Relaxed structures: PbTiO3/LaGaO3 on PbTiO3(001)

Each layer is strained to the substrate's lattice, and an alloy is one ordered cell. In a superlattice, the layers' middles were held while the interfaces relaxed.

Bulk LaGaO3, strained in its (001) plane, started from a⁻a⁻c⁻ tilts (LaGaO3), relaxed in r2SCAN:
{"group": "C2/c", "cell": {"a": 9.496, "b": 5.564, "c": 5.564, "beta": 125.85}, "sites": [["Ga", "4c", 0.25, 0.25, 0], ["La", "4e", 0, 0.256, 0.25], ["O", "4e", 0, 0.1758, 0.75], ["O", "8f", 0.2101, 0.4996, 0.7097]]}
